Relaxed structures: Pnnm InS(010) on R-3m Sr2NI(10-14)

2 cells of InS(010) on 1 of Sr2NI(10-14), with [001] along [1-210]; the film is strained by +1.2% and +0.2% in the plane and +0.3% along its normal. The learned potential PET-MAD placed the film on the substrate, for up to three pairs of terminations. DFT then relaxed up to 6 Å on each side of the interface, with the rest of the substrate held and the rest of the film rigid, and the same atoms of each slab alone.

The interface (7 I, 20 In, 7 N, 20 S and 14 Sr atoms), relaxed in r2SCAN+rVV10:
68
Lattice="4.0027 0 0 0 8.9908 0 0 0 60.48" pbc="T T F"
I 4 2.681 7.267
Sr 2.003 5.628 7.441
N 4 7.154 7.906
Sr 1.998 8.935 7.968
Sr 3.999 7.328 10.373
N 1.999 0.099 10.605
I 2.001 4.502 10.56
Sr 0.001 1.787 10.856
Sr 2.001 0.141 13.241
N 0 1.863 13.556
I 0 6.358 13.556
Sr 2.001 3.584 13.872
Sr 0 1.923 16.214
N 2.001 3.645 16.53
I 2.001 8.14 16.53
Sr 0 5.366 16.845
Sr 2.001 3.705 19.188
I 0 0.931 19.503
N 0 5.427 19.503
Sr 2.001 7.148 19.818
Sr 0.001 5.508 22.17
I 2.004 2.693 22.454
N 1.995 7.279 22.453
Sr 3.989 8.915 22.796
Sr 1.992 7.251 25.215
I 0.03 4.632 25.363
N 3.952 0.095 25.571
Sr 1.934 1.805 25.669
In 3.932 8.621 27.821
S 1.941 7.06 28.05
S 2.653 2.793 28.168
In 0.705 3.818 29.283
In 3.75 0.672 30.718
In 3.771 5.723 30.98
S 1.732 2.386 31.324
S 1.794 7.252 31.288
S 3.732 0.398 33.353
S 3.732 4.893 33.353
In 1.733 3.325 33.717
In 1.733 7.82 33.717
In 1.733 2.287 36.295
In 1.733 6.782 36.295
S 3.736 0.718 36.656
S 3.736 5.213 36.656
S 1.735 2.963 38.724
S 1.735 7.458 38.724
In 3.735 0.039 39.081
In 3.735 4.534 39.081
In 3.735 1.08 41.658
In 3.735 5.575 41.658
S 1.732 2.649 42.018
S 1.732 7.144 42.018
S 3.732 0.398 44.081
S 3.732 4.893 44.081
In 1.733 3.325 44.446
In 1.733 7.82 44.446
In 1.733 2.287 47.023
In 1.733 6.782 47.023
S 3.736 0.718 47.384
S 3.736 5.213 47.384
S 1.732 2.965 49.473
S 1.732 7.46 49.473
In 3.734 0.045 49.808
In 3.734 4.54 49.808
In 3.722 1.403 52.228
In 3.722 5.898 52.228
S 1.723 2.429 53.21
S 1.723 6.924 53.21

The strained slab of Pnnm InS(010) alone (20 In and 20 S atoms), relaxed in r2SCAN+rVV10:
40
Lattice="4.0027 0 0 0 8.9908 0 0 0 40.32" pbc="T T F"
S 1.163 8.317 7.163
S 2.77 2.971 7.721
In 3.153 0.325 8.112
In 0.769 3.777 9.021
In 3.61 0.77 10.833
In 3.838 5.626 10.892
S 1.823 7.18 11.225
S 1.635 2.472 11.269
S 3.717 0.39 13.319
S 3.717 4.885 13.319
In 1.717 3.317 13.684
In 1.717 7.812 13.684
In 1.717 2.279 16.262
In 1.717 6.774 16.262
S 3.721 0.71 16.623
S 3.721 5.205 16.623
S 1.72 2.954 18.69
S 1.72 7.45 18.69
In 3.719 0.03 19.047
In 3.719 4.526 19.047
In 3.719 1.072 21.624
In 3.719 5.567 21.624
S 1.716 2.64 21.985
S 1.716 7.136 21.985
S 3.717 0.39 24.047
S 3.717 4.885 24.047
In 1.717 3.317 24.412
In 1.717 7.812 24.412
In 1.717 2.279 26.99
In 1.717 6.774 26.99
S 3.721 0.71 27.351
S 3.721 5.205 27.351
S 1.717 2.957 29.439
S 1.717 7.452 29.439
In 3.719 0.036 29.775
In 3.719 4.532 29.775
In 3.706 1.395 32.194
In 3.706 5.89 32.194
S 1.707 2.421 33.176
S 1.707 6.916 33.176
